Relaxed point defects in TiRhAl5 (P4/mmm)

Each is one defect in a periodic cell, named by the atoms that it adds and removes. Nearby atoms may have rearranged, and its site needn't be the most stable one. Unless it was free, the lattice is the bulk crystal's, which may come from another functional.

One interstitial He atom (Al10HeRh2Ti2), relaxed in r2SCAN with the lattice free:
15
Lattice="-4.1711 -4.1711 0 -8.3421 0 0 20.8553 0 -6.5405" pbc="T T T"
Al 6.259 -4.133 -4.734
Al 8.288 -2.104 -4.734
Al 12.571 -2.104 -4.734
Al 14.601 -0.075 -4.734
He 2.087 -2.104 -3.348
Rh 4.173 -0.019 -3.348
Rh 8.344 -0.019 -3.348
Al -2.084 -4.133 -1.962
Al -4.113 -2.104 -1.962
Al -0.054 -2.104 -1.962
Al -2.084 -0.075 -1.962
Al -6.255 -2.104 -0.116
Ti -4.169 -0.019 -0.078
Ti 0.002 -0.019 -0.078
Al -2.084 -2.104 -0.039
